Relaxed crystal structures

Ba2Si (Pnma), relaxed in HSE06:
{"group": "Pnma", "cell": {"a": 8.465, "b": 5.417, "c": 10.104}, "sites": [["Ba", "4c", 0.018, 0.25, 0.1711], ["Ba", "4c", 0.1471, 0.25, 0.5834], ["Si", "4c", 0.2499, 0.25, 0.9006]]}

Ca2Si (Fm-3m), relaxed in HSE06:
{"group": "Fm-3m", "cell": {"a": 7.174}, "sites": [["Ca", "8c", 0.25, 0.25, 0.25], ["Si", "4a", 0, 0, 0]]}

LiAlSi (F-43m), relaxed in HSE06:
{"group": "F-43m", "cell": {"a": 5.907}, "sites": [["Si", "4a", 0, 0, 0], ["Al", "4c", 0.25, 0.25, 0.25], ["Li", "4d", 0.75, 0.75, 0.75]]}

LiMg3SiAs (Pmm2), relaxed in HSE06:
{"group": "Pmm2", "cell": {"a": 4.424, "b": 4.441, "c": 6.285}, "sites": [["Li", "1a", 0, 0, 0], ["Mg", "1a", 0, 0, 0.4843], ["Mg", "1d", 0.5, 0.5, 0.0035], ["Mg", "1d", 0.5, 0.5, 0.487], ["Si", "1b", 0, 0.5, 0.2468], ["As", "1c", 0.5, 0, 0.744]]}

NaMg3SiAs (P4/nmm), relaxed in HSE06:
{"group": "P4/nmm", "origin": 2, "cell": {"a": 4.452, "c": 13.42}, "sites": [["Mg", "2a", 0.75, 0.25, 0], ["Mg", "4f", 0.75, 0.25, 0.2359], ["Si", "2c", 0.25, 0.25, 0.1182], ["As", "2c", 0.25, 0.25, 0.6507], ["Na", "2c", 0.25, 0.25, 0.4301]]}

Li5Al3Si2P2 (P-4m2), relaxed in HSE06:
{"group": "P-4m2", "cell": {"a": 4.116, "c": 11.764}, "sites": [["Al", "1a", 0, 0, 0], ["Li", "1b", 0.5, 0.5, 0], ["Si", "2g", 0, 0.5, 0.1261], ["Al", "2f", 0.5, 0.5, 0.2493], ["Li", "2e", 0, 0, 0.2585], ["P", "2g", 0, 0.5, 0.6324], ["Li", "1c", 0.5, 0.5, 0.5], ["Li", "1d", 0, 0, 0.5]]}

Li5Al3Si2P2 (P42/nmc), relaxed in HSE06:
{"group": "P4_2/nmc", "origin": 1, "cell": {"a": 4.113, "c": 23.575}, "sites": [["Al", "2a", 0, 0, 0], ["Li", "2b", 0, 0, 0.5], ["Si", "4d", 0, 0.5, 0.063], ["Al", "4c", 0, 0, 0.3751], ["Li", "4c", 0, 0, 0.1285], ["P", "4d", 0, 0.5, 0.3163], ["Li", "4c", 0, 0, 0.2461]]}

Li5Al3Si2P2 (P-4m2), relaxed in HSE06:
{"group": "P-4m2", "cell": {"a": 8.26, "c": 11.712}, "sites": [["P", "4h", 0.2596, 0.2596, 0], ["P", "2e", 0, 0, 0.2561], ["P", "2g", 0, 0.5, 0.7371], ["Si", "4i", 0.2485, 0.2485, 0.5], ["Si", "2f", 0.5, 0.5, 0.2492], ["Si", "2g", 0, 0.5, 0.2395], ["Al", "4k", 0.2564, 0.5, 0.1188], ["Al", "4j", 0.2461, 0, 0.6282], ["Al", "4k", 0.246, 0.5, 0.6224], ["Li", "4j", 0.2555, 0, 0.1311], ["Li", "4j", 0.2313, 0, 0.8872], ["Li", "4k", 0.2336, 0.5, 0.8734], ["Li", "4j", 0.248, 0, 0.369], ["Li", "4k", 0.2468, 0.5, 0.3723]]}

Li5Al3Si2As2 (I-4m2), relaxed in HSE06:
{"group": "I-4m2", "cell": {"a": 8.377, "c": 23.758}, "sites": [["As", "8g", 0.2569, 0.2569, 0], ["As", "4e", 0, 0, 0.1283], ["As", "4f", 0, 0.5, 0.8677], ["Si", "8h", 0.2469, 0.7469, 0.25], ["Si", "4e", 0, 0, 0.6254], ["Si", "4f", 0, 0.5, 0.1208], ["Al", "8i", 0.244, 0, 0.5618], ["Al", "8i", 0.2528, 0, 0.8128], ["Al", "8i", 0.2475, 0, 0.3096], ["Li", "8i", 0.2556, 0, 0.0658], ["Li", "8i", 0.235, 0, 0.9421], ["Li", "8i", 0.2634, 0, 0.4361], ["Li", "8i", 0.2475, 0, 0.1867], ["Li", "8i", 0.2526, 0, 0.686]]}

Li5Al3Si2P2 (I-4m2), relaxed in HSE06:
{"group": "I-4m2", "cell": {"a": 8.26, "c": 23.371}, "sites": [["P", "8g", 0.2583, 0.2583, 0], ["P", "4e", 0, 0, 0.1285], ["P", "4f", 0, 0.5, 0.8683], ["Si", "8h", 0.2483, 0.7483, 0.25], ["Si", "4e", 0, 0, 0.6237], ["Si", "4f", 0, 0.5, 0.1193], ["Al", "8i", 0.2441, 0, 0.5591], ["Al", "8i", 0.2481, 0, 0.8141], ["Al", "8i", 0.2522, 0, 0.3113], ["Li", "8i", 0.2552, 0, 0.0658], ["Li", "8i", 0.2304, 0, 0.9437], ["Li", "8i", 0.2672, 0, 0.4369], ["Li", "8i", 0.2485, 0, 0.1849], ["Li", "8i", 0.2521, 0, 0.6855]]}
